Relaxed structures: amorphous Hf50Si24Ba15Ti11 oxide

A learned potential made each cell by melting and quenching, and DFT then relaxed it at 0 K.

A cell of the glass, with its volume free (Ba5Hf17O63Si8Ti4), relaxed in r2SCAN+rVV10:
97
Lattice="10.9948 0 0 0 10.9948 0 0 0 10.9948" pbc="T T T"
Hf 5.287 6.234 0.285
Hf 4.638 9.826 0.514
Hf 6.549 1.022 0.64
O 10.43 2.416 0.783
Si 1.795 0.373 0.899
O 9.615 8.618 0.883
Hf 2.083 5.779 0.981
O 1.352 7.829 1.013
O 8.678 0.229 1.056
O 5.373 2.697 1.152
O 2.345 1.865 1.344
O 7.855 2.589 1.537
O 6.693 5.103 1.479
O 2.78 10.198 1.498
Si 9.192 1.69 1.567
O 0.667 4.468 1.634
O 6.909 8.069 1.648
O 0.398 0.131 1.672
O 3.952 5.306 1.661
O 4.314 8.164 1.956
O 5.597 10.763 2.037
Ti 9.869 9.935 2.187
Hf 0.623 2.547 2.593
Hf 2.181 8.602 2.745
Si 5.751 8.021 2.754
O 9.783 1.519 3.074
Si 6.634 5.059 3.103
O 2.182 6.59 3.052
O 0.233 8.983 3.215
O 5.766 6.489 3.343
O 8.58 9.819 3.426
Ba 4.264 1.636 3.496
Hf 3.803 5.413 3.737
Ba 10.387 6.167 3.66
O 5.489 4.112 3.807
O 8.046 5.06 3.829
O 2.611 3.893 3.939
O 10.817 3.699 4.015
O 5.734 8.852 4.125
O 1.504 1.596 4.193
O 2.881 9.301 4.473
Hf 7.25 9.923 4.982
Ba 8.549 2.927 5.192
O 6.683 0.784 5.296
Hf 1.26 3.329 5.39
O 3.973 6.593 5.369
Ba 0.563 10.405 5.416
Hf 4.105 8.486 5.875
O 0.542 5.162 5.959
O 8.798 9.512 6.112
O 4.307 1.291 6.403
O 10.96 2.052 6.511
O 5.835 9.395 6.466
Si 5.959 1.37 6.709
O 6.427 2.88 6.694
O 2.805 3.423 6.715
O 10.867 7.474 6.957
O 2.581 9.255 7.226
Si 0.476 5.992 7.342
O 8.208 6.538 7.373
Si 3.363 2.125 7.465
Ba 5.28 4.956 7.511
Hf 9.105 8.223 7.589
O 2.082 1.119 7.77
O 4.642 7.707 7.829
O 1.973 6.214 7.942
O 6.15 0.422 7.985
Si 0.398 1.464 7.959
O 0.077 10.854 8.1
O 10.502 5.162 8.401
Hf 5.692 9.566 8.549
O 7.506 4.347 8.745
O 7.543 8.914 8.724
O 4.097 2.561 8.798
Ti 1.884 10.257 8.756
Hf 2.962 7.619 8.877
Ti 8.65 5.606 9.009
O 0.152 2.476 9.137
O 1.149 8.642 9.424
O 3.662 9.644 9.493
O 9.468 7.632 9.587
O 7.081 2.067 10.064
O 1.68 0.254 10.3
O 5.228 4.531 10.253
O 7.262 6.408 10.303
O 5.484 8.125 10.425
Hf 0.093 3.956 10.477
O 3.368 6.618 10.52
O 0.463 6.072 10.576
O 6.523 10.208 10.577
O 2.23 4.04 10.667
O 9.162 4.558 10.652
Ti 0.04 7.798 10.689
Hf 7.683 8.357 10.723
Hf 3.899 2.779 10.804
Hf 7.204 3.839 10.818
O 4.46 0.77 10.857

A cell of the glass, with its volume free (Ba5Hf17O63Si8Ti4), relaxed in r2SCAN+rVV10:
97
Lattice="11.0593 0 0 0 11.0593 0 0 0 11.0593" pbc="T T T"
O 1.11 6.23 0.103
O 4.704 2.523 0.193
O 0.394 3.374 0.219
O 7.064 1.246 0.285
O 1.941 1.202 0.406
O 4.281 10.756 0.352
O 8.516 10.008 0.494
Hf 3.87 8.743 0.634
Si 7.189 9.182 0.928
Ti 5.467 0.997 1.071
Hf 2.876 2.871 1.134
Ba 0.013 9.467 1.315
O 10.218 0.863 1.413
O 7.524 7.676 1.423
Hf 10.652 2.76 1.834
O 2.786 4.69 1.858
O 6.455 10.292 1.884
Hf 8.276 0.541 1.951
O 8.628 2.732 2.013
O 2.473 8.058 1.98
Hf 1.463 6.094 2.13
O 4.937 7.762 2.19
O 4.017 1.595 2.335
O 8.122 5.283 2.348
O 10.96 4.713 2.61
O 6.473 1.601 2.753
O 1.436 2.503 2.759
Hf 6.514 6.589 2.848
O 5.771 4.748 3.008
O 10.868 7.255 2.997
O 9.045 10.189 3.219
Hf 7.278 3.489 3.338
Hf 9.641 5.732 3.766
Hf 3.651 8.062 3.798
O 3.657 10.123 3.818
O 0.748 9.483 3.942
O 2.297 6.534 3.987
Hf 4.806 1.043 4.084
Si 1.479 2.128 4.334
O 7.824 6.729 4.444
O 0.687 0.737 4.462
O 8.805 4.013 4.617
O 9.111 1.366 4.719
O 5.403 7.241 4.716
Ti 0.616 7.717 4.741
O 6.11 10.803 4.726
Hf 10.145 10.472 4.789
O 2.963 1.701 4.858
O 6.11 2.506 5.058
Hf 2.228 10.482 5.245
O 0.703 3.198 5.259
O 10.973 6.1 5.282
O 2.348 8.424 5.578
Si 6.722 6.868 5.686
O 10.213 8.537 5.692
Hf 7.396 0.73 5.77
Hf 9.849 2.884 6.086
Ba 2.599 4.945 6.14
O 6.483 5.415 6.361
O 8.73 10.468 6.371
O 0.708 10.438 6.584
O 3.664 10.883 6.628
O 7.31 7.968 6.657
O 8.032 2.391 6.893
Hf 6.332 3.534 6.928
O 9.685 4.531 7.181
O 4.385 3.407 7.326
O 6.113 0.724 7.411
Hf 9.018 8.726 7.424
O 10.539 1.525 7.52
Si 4.688 0.079 7.835
Si 0.191 0.117 7.927
O 3.658 6.435 7.884
O 9.942 7.085 8.162
O 0.936 5.399 8.321
Si 10.337 5.515 8.252
Ba 1.749 8.144 8.459
O 4.946 9.661 8.546
O 10.247 10.062 8.588
O 7.639 9.395 8.828
O 1.469 0.292 8.878
O 6.508 3.264 8.924
O 6.034 7.218 8.933
O 4.063 1.05 9.018
Ba 8.309 0.932 9.21
Si 4.567 6.481 9.184
Si 6.198 8.817 9.168
Hf 4.477 3.217 9.334
O 10.028 4.939 9.754
O 4.985 5.113 9.913
O 2.62 3.754 10.129
Ti 0.975 4.744 10.179
Ti 2.683 0.196 10.272
O 3.785 7.426 10.264
Ba 7.592 5.075 10.676
O 2.199 9.516 10.7
O 6.026 8.932 10.813

A cell of the glass, with its volume free (Ba5Hf18O65Si9Ti3), relaxed in r2SCAN+rVV10:
100
Lattice="11.1871 0 0 0 11.1871 0 0 0 11.1871" pbc="T T T"
O 1.657 1.035 0.246
O 5.69 3.329 0.212
Hf 7.686 3.388 0.206
Hf 7.741 6.581 0.191
O 4.357 1.093 0.512
O 10.853 8.412 0.524
O 3.524 9.331 0.692
O 10.295 0.743 1.03
O 0.851 5.188 0.981
O 9.556 6.026 1.028
Ba 7.844 10.643 1.172
Hf 2.93 11.117 1.294
O 7.152 5.264 1.541
O 8.115 8.028 1.605
O 4.31 4.8 1.821
O 5.246 7.465 1.828
Hf 4.787 2.485 1.918
O 8.873 3.392 1.893
Ti 9.852 7.735 1.919
Hf 10.571 4.611 2.296
Ba 2.123 6.979 2.321
O 6.413 1.113 2.538
O 2.924 2.71 2.558
O 1.409 10.933 2.665
O 0.311 2.518 2.878
O 4.057 0.389 3.017
Hf 10.823 0.571 2.964
Hf 5.886 5.498 2.966
O 9.89 9.512 2.951
O 6.004 9.734 3.085
O 6.072 3.463 3.241
O 10.681 6.636 3.192
Si 5.083 8.379 3.199
Si 5.585 0.105 3.499
Si 1.712 3.141 3.504
O 1.28 4.695 3.587
O 3.585 8.66 3.616
O 9.108 1.477 3.889
Hf 8.054 3.343 3.868
O 9.701 4.514 4.149
O 5.687 7.212 4.183
O 7.179 5.247 4.574
Hf 9.866 9.252 4.921
O 10.914 11.042 4.935
O 2.07 2.406 4.95
Ba 2.547 10.541 4.958
O 5.673 0.306 5.079
Hf 10.281 6.18 5.29
O 0.107 7.974 5.348
O 8.73 7.506 5.475
O 8.335 10.443 5.508
O 8.185 2.807 5.833
Hf 9.368 1.025 5.914
Hf 6.743 6.938 5.938
O 6.057 8.758 6.239
O 10.974 2.475 6.286
Si 1.402 2.259 6.425
O 0.401 5.555 6.643
Hf 6.576 10.594 6.665
O 5.352 5.899 6.94
O 1.8 0.831 7.05
O 9.126 4.913 7.021
Si 8.262 3.524 7.305
O 2.252 9.364 7.308
O 7.806 0.932 7.396
O 1.775 3.379 7.54
O 10.241 11.075 7.478
Hf 10.995 4.092 7.813
O 4.902 11.003 7.802
Ba 2.624 6.324 7.865
O 6.812 3.641 7.958
O 7.192 7.144 8.198
O 9.362 2.761 8.29
Hf 0.869 10.642 8.317
Ti 3.665 9.793 8.358
O 7.676 9.84 8.415
Hf 6.124 5.342 8.693
Hf 8.949 0.583 9.025
O 4.238 8.222 9.069
Si 7.604 8.411 9.127
Ba 3.917 1.978 9.241
O 4.35 4.628 9.195
O 0.214 8.923 9.161
O 2.622 10.772 9.439
O 0.603 4.914 9.467
O 11.042 0.911 9.605
O 9.017 7.771 9.84
O 7.918 4.886 10.132
Si 10.247 8.841 10.259
O 9.379 10.205 10.323
O 8.028 1.611 10.534
O 6.703 8.478 10.517
O 5.742 6.149 10.656
O 2.614 3.773 10.865
Si 1.06 4.256 10.885
Hf 4.649 7.958 11.008
Si 0.141 1.397 11.146
Ti 4.132 4.923 11.101
O 3.23 6.507 11.075
O 11.153 3.037 11.158

A cell of the glass, with its volume free (Ba6Hf17O64Si8Ti4), relaxed in r2SCAN+rVV10:
99
Lattice="11.2955 0 0 0 11.2955 0 0 0 11.2955" pbc="T T T"
O 8.648 2.25 0.035
Si 0.274 5.018 0.374
Si 5.049 2.562 0.708
Ba 7.637 4.966 0.724
O 4.325 5.902 0.737
Ti 2.291 2.335 0.941
O 10.93 0.153 0.961
O 1.554 4.127 1.025
O 7.821 0.01 1.315
Hf 4.85 7.805 1.298
O 5.833 9.732 1.307
Ti 9.458 1.021 1.413
O 10.378 5.408 1.385
O 3.957 1.612 1.498
O 5.815 3.538 1.673
O 1.558 9.553 2.186
O 1.279 1.707 2.29
O 6.541 7.223 2.327
O 9.963 2.28 2.679
O 3.548 7.733 2.699
Hf 6.442 11.043 2.846
Hf 0.524 11.026 2.937
Ba 3.629 4.914 3.078
O 9.72 11.076 3.156
Hf 9.944 5.86 3.347
O 8.187 4.851 3.386
O 8.986 7.741 3.367
Si 7.343 7.878 3.546
O 0.377 6.979 3.569
O 7.248 1.503 3.726
Ti 0.572 2.82 3.699
O 7.395 9.547 3.718
Hf 1.901 8.204 3.751
O 4.803 10.781 3.937
O 0.049 4.499 4.039
O 2.2 0.14 4.135
O 0.187 9.541 4.348
Hf 9.137 1.403 4.498
Hf 9.521 9.512 4.63
O 2.066 2.889 4.692
Hf 7.087 3.756 4.711
O 5.269 4.305 4.714
O 11.277 1.41 4.768
Si 3.498 10.742 4.85
O 2.495 6.415 4.909
O 6.952 7.358 5.015
O 2.942 9.244 5.28
O 9.919 6.172 5.397
O 9.001 3.009 5.608
Hf 0.69 5.988 5.647
O 9.022 11.158 5.699
Hf 1.705 1.253 5.978
O 3.506 0.357 6.214
O 7.536 4.971 6.328
Hf 8.325 6.861 6.378
O 9.322 8.628 6.375
O 6.706 2.505 6.477
O 0.825 10.89 6.707
Ba 4.029 5.054 6.808
O 0.886 7.633 6.81
O 1.229 4.628 6.932
Hf 1.825 9.306 7.253
Hf 8.525 3.622 7.593
O 5.798 0.279 7.776
Si 6.03 1.888 7.763
O 1.628 2.064 7.838
O 10.002 4.961 7.845
O 5.831 6.717 7.903
O 10.067 2.358 8.149
O 3.89 9.411 8.062
Ba 9.837 10.95 8.116
O 4.689 2.691 8.194
Hf 0.223 3.722 8.441
O 8.281 7.153 8.415
Si 4.826 10.66 8.703
O 7.292 2.206 8.854
Si 7.01 6.319 8.989
O 0.855 9.353 8.959
O 3.366 6.454 9.09
Hf 3.038 2.21 9.244
O 7.436 4.776 9.17
Ba 10.717 7.235 9.229
Hf 4.753 7.878 9.277
O 2.135 4.032 9.403
O 3.764 0.297 9.472
O 5.814 9.737 9.634
O 7.952 0.061 10.013
O 10.941 4.38 10.333
Si 7.532 1.573 10.383
O 6.314 6.961 10.35
Hf 2.948 5.405 10.689
O 1.779 1.533 10.781
O 6.022 1.676 11.03
O 3.892 3.309 11.02
O 3.833 8.385 10.975
Ba 1.964 10.161 11.045
O 8.418 8.828 11.06
O 1.189 6.307 11.172
Ti 7.241 10.001 11.173

A cell of the glass, with its volume free (Ba5Hf17O63Si8Ti4), relaxed in r2SCAN+rVV10:
97
Lattice="10.86 0 0 0 10.86 0 0 0 10.86" pbc="T T T"
Si 10.276 9.067 0.05
O 5.406 10.784 0.141
O 2.294 10.194 0.274
Ba 6.58 2.238 0.366
O 2.885 6.287 0.539
Si 7.57 7.595 0.498
O 0.377 7.855 0.69
O 4.204 8.616 0.74
O 8.268 6.16 0.881
O 10.154 10.303 1.096
Hf 3.496 4.259 1.187
Hf 2.231 8.493 1.421
O 4.013 2.312 1.472
O 7.039 8.518 1.7
O 1.5 1.629 2.007
Hf 5.496 9.757 2.079
Si 3.091 1.32 2.357
O 4.736 5.274 2.48
O 3.647 10.669 2.47
O 7.355 3.537 2.55
O 9.68 1.558 2.677
O 1.185 9.469 2.835
O 2.306 4.302 2.903
Ti 10.689 10.672 2.893
O 6.485 0.403 3.001
O 10.182 4.058 3.108
O 2.989 7.628 3.09
Ba 10.028 6.764 3.16
Ti 8.762 2.855 3.481
Hf 0.913 2.893 3.627
Hf 6.361 4.947 3.591
O 7.431 6.591 3.605
O 3.074 1.9 3.885
Hf 3.215 5.905 3.934
O 5.332 9.002 3.933
O 9.641 9.683 3.943
O 0.709 0.844 4.375
Si 6.597 0.537 4.622
O 1.268 6.048 4.576
O 5.318 3.644 4.776
O 5.179 6.401 4.849
O 7.652 1.782 4.867
Hf 6.69 7.93 4.892
Ba 2.936 9.729 4.915
O 8.034 4.215 5.065
O 10.1 2.748 5.26
O 7.293 10.053 5.39
O 5.306 1.121 5.451
Hf 3.588 2.791 5.577
O 1.563 3.192 5.599
O 8.796 7.666 5.559
O 3.347 5.089 5.919
Hf 9.32 9.655 5.944
Si 9.296 3.916 6.052
Hf 0.475 1.325 6.289
Hf 6.505 2.919 6.322
O 10.124 5.23 6.45
Hf 1.446 5.839 6.534
O 0.483 10.005 6.484
O 2.69 1.147 6.611
O 2.211 7.668 6.639
Ti 5.21 6 6.792
O 9.375 0.722 6.879
O 6.231 7.557 6.86
O 6.545 4.889 6.988
O 4.627 3.106 7.322
O 8.688 3.157 7.387
Hf 9.098 6.833 7.518
O 6.891 1.435 7.689
O 9.021 8.78 7.754
Si 8.483 1.579 7.977
O 0.182 6.895 8.131
Hf 1.245 8.784 8.114
Si 2.455 1.017 8.24
O 0.934 1.604 8.305
O 1.933 4.839 8.283
O 4.362 5.85 8.473
O 2.604 10.295 8.504
Ba 6.944 9.755 8.829
Hf 3.647 3.839 8.966
O 8.479 5.891 9.104
O 4.584 8.922 9.071
O 3.457 1.73 9.274
O 8.735 1.123 9.46
O 2.317 7.686 9.49
O 0.033 9.518 9.51
Hf 1.349 5.898 9.974
Hf 4.379 7.204 10.025
Ti 3.836 10.183 10.231
O 6.367 7.328 10.32
O 4.831 4.202 10.499
Si 8.89 5.182 10.522
O 2.155 3.989 10.55
O 8.76 8.476 10.629
O 8.517 3.659 10.654
O 10.513 5.271 10.687
Ba 10.737 2.093 10.773

A cell of the glass, with its volume free (Ba5Hf18O67Si9Ti4), relaxed in r2SCAN+rVV10:
103
Lattice="11.3885 0 0 0 11.3885 0 0 0 11.3885" pbc="T T T"
Hf 1.905 5.943 0.003
O 1.863 7.953 0.015
O 5.336 3.13 0.258
O 2.967 2.087 0.434
O 8.301 7.995 0.595
Si 3.79 3.44 0.658
O 6.916 5.347 0.943
O 0.29 5.441 1
O 7.218 10.338 1.013
O 5.486 0.753 1.29
O 1.636 10.118 1.296
Hf 1.954 0.738 1.414
O 0.123 1.61 1.656
Hf 5.076 10.258 1.774
O 6.008 8.272 1.931
O 2.679 6.446 2.009
O 8.434 1.616 2.088
O 11.245 7.851 2.137
Si 7.637 8.015 2.085
Hf 1.863 8.325 2.1
O 3.583 3.792 2.247
Si 6.747 5.354 2.532
O 3.498 0.088 2.699
Hf 8.059 11.135 2.67
O 3.707 8.967 2.809
O 10.225 10.982 2.832
O 9.745 4.461 2.932
O 7.773 6.596 2.942
O 5.244 5.8 3.001
Hf 11.086 5.844 2.962
O 8.541 9.033 3.038
Si 11.126 0.955 3.103
O 7.02 3.931 3.208
Ti 3.029 5.135 3.488
Ti 4.811 7.557 3.483
O 6.14 10.665 3.538
O 1.245 0.571 3.595
Ba 5.166 2.056 3.614
Hf 8.774 2.911 3.603
O 1.264 5.017 3.808
Hf 10.614 9.033 3.784
O 1.237 9.242 3.916
O 10.531 1.971 4.187
O 10.409 7.166 4.44
O 8.154 0.641 4.527
O 6.067 8.192 4.491
Hf 2.674 10.682 4.482
O 3.485 6.686 4.643
O 3.517 3.978 4.918
O 4.375 0.284 5.407
O 3.696 9.171 5.445
O 9.941 10.171 5.417
O 8.308 3.258 5.518
Hf 5.62 9.905 5.634
Ba 8.262 7.486 5.839
Si 8.689 11.16 5.81
O 7.524 10.14 6.278
O 1.745 11.092 6.272
Ba 0.272 1.843 6.622
Hf 3.519 7.512 6.603
Ti 3.117 4.214 6.661
Si 7.956 2.403 6.821
O 5.625 7.944 6.829
O 8.897 1.022 6.899
O 6.387 1.989 6.908
O 1.643 8.071 7.015
O 1.361 4.659 7.086
O 3.211 2.506 7.185
O 4.196 5.599 7.214
Hf 4.671 1.136 7.396
O 5.045 10.519 7.581
Hf 1.245 9.827 7.698
O 7.699 5.987 7.819
O 8.438 3.36 8.046
O 10.284 5.398 7.968
O 10.834 10.839 8.038
Si 0.367 4.696 8.414
Si 8.772 4.915 8.412
Hf 5.762 6.675 8.476
O 3.987 7.766 8.72
O 0.037 3.189 8.838
O 2.71 10.108 8.994
O 9.152 8.837 9.104
O 4.608 1.246 9.341
Si 10.25 10.04 9.325
Hf 4.735 9.586 9.361
O 5.761 4.991 9.48
O 0.972 5.643 9.594
O 6.35 8.203 9.727
O 0.29 9.289 9.749
O 8.724 4.913 10.047
O 6.396 10.767 9.968
O 7.517 2.276 10.526
O 9.454 10.842 10.495
Hf 7.77 9.469 10.6
Ba 10.278 6.973 10.72
O 1.338 0.221 10.848
Hf 5.902 1.193 10.823
Ba 10.159 2.028 10.811
Hf 6.902 4.193 10.779
Ti 1.903 9.929 10.766
O 3.32 4.655 11.121
O 3.985 9.969 11.274
